CdAsO2Cl (P21/m)

CdAsO2Cl was derived from CdSbO2Cl (P21/m; itself a constructed crystal) by replacing Sb by As.

r2SCAN: meta-GGA DFT (our DFT code), gave the structure
HSE06: hybrid DFT (VASP), at the r2SCAN geometry
PBEsol: plane-wave DFT (our DFT code), relaxed for itself
SevenNet-0+D3(BJ): machine-learned potential, relaxed for itself

Computing times, on virtual CPUs of a shared AMD EPYC server
Method | k-points | One run
r2SCAN (our DFT code) | 4×6×3 | 47 s on 1 CPU
PBEsol (our DFT code) | 4×6×3 | 20 s on 1 CPU
r2SCAN+D4 (our DFT code) | 4×6×3 | 30 s on 1 CPU
OFR2 (VASP) | 4×6×3 | not given
HSE06 (VASP) | 2×3×2 | not given
PBE0 (our DFT code) | 2×3×2 | 40 s on 1 CPU
SevenNet-0+D3(BJ) | n/a | under 1 s on 1 CPU
One run is the wall time to compute the 10-atom cell from scratch, at fixed geometry with those k-points, plus any analysis of its bands, orbitals and charges, which differs between methods.

A machine-learned potential finds that this structure, once disturbed, distorts and gains at least 8 meV per atom.

The crystal is monoclinic (P21/m). Its primitive cell in POSCAR format:
CdAsO2Cl
1.0
6.2325 0 0.0309
0 3.9341 0
-1.7704 0 6.905
O Cl Cd As
4 2 2 2
Direct
0.9481 0.75 0.0697
0.0519 0.25 0.9303
0.9771 0.75 0.6669
0.0229 0.25 0.3331
0.5579 0.75 0.3151
0.4421 0.25 0.6849
0.2016 0.75 0.4397
0.7984 0.25 0.5603
0.143 0.75 0.9107
0.857 0.25 0.0893

Cd has 3 Cl at 2.58 to 2.81 and 4 O at 2.30 to 2.72 Å; As has 4 O at 1.79 to 2.06 Å.

Band gap (eV): r2SCAN gives 3.03, HSE06 gives 3.75, PBEsol gives 2.63
Formation energy (eV/atom): r2SCAN gives −1.310, PBEsol gives −1.198, SevenNet-0+D3(BJ) gives −1.255
Volume per atom (Å³): r2SCAN gives 16.95, PBEsol gives 16.62, SevenNet-0+D3(BJ) gives 17.05
Bulk modulus (GPa): PBEsol gives 57, SevenNet-0+D3(BJ) gives 47
Harmonic-mean electron mass (m_e): r2SCAN gives 0.774, PBEsol gives 0.774
Harmonic-mean hole mass (m_e): r2SCAN gives 1.49, PBEsol gives 1.45

In r2SCAN the gap is indirect.

At 0 K, r2SCAN finds it unstable, with imaginary vibration at the zone centre (down to 221i cm⁻¹).